Relaxed structures from a DFT study of Cu at the Σ5 (310)[001] symmetric tilt grain boundary in fcc Al

They can include metastable forms and reference structures, such as a clean host or a free molecule. Learned potentials proposed many of the starting structures, and made any amorphous part.

A slab (Al176), relaxed in r2SCAN with the first 24 atoms held:
176
Lattice="7.9893 6.3161 0 -7.9893 6.3161 0 0 0 40.44" pbc="T T F"
Al -0.998 3.526 19.047
Al 2.997 3.526 19.047
Al -0.998 9.842 19.047
Al 2.997 9.842 19.047
Al -2.995 5.48 19.573
Al 0.999 5.48 19.573
Al 4.994 5.48 19.573
Al 0.999 11.796 19.573
Al -2.995 2.933 20.843
Al 0.999 2.933 20.843
Al -2.995 9.249 20.843
Al 0.999 9.249 20.843
Al -0.998 0.877 21.005
Al -4.992 7.193 21.005
Al -0.998 7.193 21.005
Al 2.997 7.193 21.005
Al -2.995 5.362 22.151
Al 0.999 5.362 22.151
Al 4.994 5.362 22.151
Al 0.999 11.678 22.151
Al -0.998 3.425 22.66
Al 2.997 3.425 22.66
Al -0.998 9.741 22.66
Al 2.997 9.741 22.66
Al -0.991 3.566 6.561
Al 3.003 3.566 6.561
Al -0.991 9.882 6.561
Al 3.003 9.882 6.561
Al -2.987 5.396 7.04
Al 1.007 5.396 7.04
Al 5.002 5.396 7.041
Al 1.007 11.712 7.04
Al -0.991 1.016 7.596
Al -4.985 7.333 7.596
Al -0.991 7.333 7.596
Al 3.004 7.333 7.596
Al -2.988 2.885 8.355
Al 1.007 2.885 8.355
Al -2.988 9.201 8.355
Al 1.007 9.201 8.355
Al -4.988 4.797 9.002
Al -0.993 4.797 9.002
Al 3.001 4.797 9.002
Al -0.993 11.113 9.002
Al -6.984 6.681 9.563
Al -2.989 6.681 9.563
Al 1.006 6.681 9.563
Al 5 6.681 9.563
Al -0.992 2.227 10.222
Al -4.987 8.544 10.222
Al -0.992 8.544 10.222
Al 3.002 8.544 10.222
Al -2.99 4.117 10.87
Al 1.004 4.117 10.87
Al 4.999 4.117 10.87
Al 1.004 10.433 10.87
Al -4.985 6.024 11.488
Al -0.99 6.024 11.488
Al 3.004 6.024 11.488
Al 6.999 6.024 11.488
Al 1.004 1.596 12.11
Al -2.99 7.912 12.11
Al 1.004 7.912 12.11
Al 4.999 7.912 12.11
Al -0.993 3.502 12.752
Al 3.002 3.502 12.752
Al -0.993 9.818 12.752
Al 3.002 9.818 12.752
Al -2.992 5.417 13.377
Al 1.003 5.417 13.377
Al 4.997 5.417 13.377
Al 1.003 11.733 13.377
Al -0.998 0.995 14.019
Al -4.992 7.311 14.019
Al -0.997 7.311 14.019
Al 2.997 7.311 14.019
Al -2.994 2.892 14.642
Al 1.001 2.892 14.642
Al -2.993 9.208 14.642
Al 1.001 9.208 14.642
Al -4.989 4.797 15.268
Al -0.994 4.796 15.268
Al 3.001 4.797 15.268
Al -0.994 11.113 15.268
Al -6.986 6.692 15.903
Al -2.991 6.692 15.903
Al 1.004 6.692 15.903
Al 4.998 6.692 15.903
Al -0.996 2.263 16.552
Al -4.99 8.579 16.552
Al -0.996 8.579 16.552
Al 2.999 8.579 16.552
Al -2.992 4.156 17.125
Al 1.003 4.156 17.125
Al 4.997 4.156 17.125
Al 1.003 10.472 17.125
Al -4.991 6.081 17.803
Al -0.996 6.081 17.802
Al 2.998 6.081 17.803
Al 6.993 6.081 17.802
Al 0.999 1.625 18.453
Al -2.996 7.941 18.453
Al 0.999 7.942 18.453
Al 4.993 7.941 18.453
Al 1.001 1.539 23.233
Al -2.994 7.855 23.233
Al 1.001 7.855 23.233
Al 4.995 7.855 23.233
Al -4.991 5.988 23.891
Al -0.996 5.988 23.891
Al 2.998 5.988 23.891
Al 6.993 5.988 23.891
Al -2.994 4.053 24.574
Al 1 4.053 24.573
Al 4.995 4.053 24.574
Al 1 10.369 24.573
Al -0.998 2.17 25.159
Al -4.992 8.486 25.159
Al -0.997 8.486 25.159
Al 2.997 8.486 25.159
Al -6.992 6.597 25.792
Al -2.997 6.596 25.792
Al 0.998 6.596 25.792
Al 4.992 6.596 25.792
Al -4.996 4.695 26.426
Al -1.001 4.695 26.426
Al 2.993 4.696 26.426
Al -1.001 11.012 26.426
Al -2.997 2.793 27.064
Al 0.998 2.793 27.064
Al -2.997 9.109 27.064
Al 0.998 9.109 27.064
Al -0.997 0.882 27.689
Al -4.992 7.199 27.689
Al -0.997 7.199 27.689
Al 2.998 7.199 27.689
Al -2.994 5.297 28.331
Al 1.001 5.297 28.331
Al 4.995 5.297 28.331
Al 1.001 11.614 28.331
Al -0.994 3.405 28.954
Al 3.001 3.405 28.954
Al -0.994 9.721 28.954
Al 3.001 9.721 28.954
Al 1 1.498 29.577
Al -2.994 7.814 29.576
Al 1.001 7.814 29.577
Al 4.995 7.814 29.576
Al -4.992 5.927 30.222
Al -0.998 5.927 30.222
Al 2.997 5.927 30.222
Al 6.992 5.927 30.222
Al -2.995 4.062 30.881
Al 1 4.061 30.881
Al 4.995 4.062 30.881
Al 1 10.378 30.881
Al -0.998 2.178 31.443
Al -4.993 8.494 31.443
Al -0.998 8.494 31.444
Al 2.997 8.494 31.444
Al -6.987 6.582 32.089
Al -2.992 6.582 32.089
Al 1.003 6.582 32.09
Al 4.997 6.582 32.089
Al -4.993 4.712 32.847
Al -0.998 4.713 32.848
Al 2.997 4.713 32.848
Al -0.997 11.028 32.847
Al -2.993 2.774 33.403
Al 1 2.775 33.404
Al -2.995 9.09 33.403
Al 1 9.09 33.404
Al -0.996 0.946 33.886
Al -4.992 7.262 33.886
Al -0.997 7.262 33.886
Al 2.999 7.262 33.887
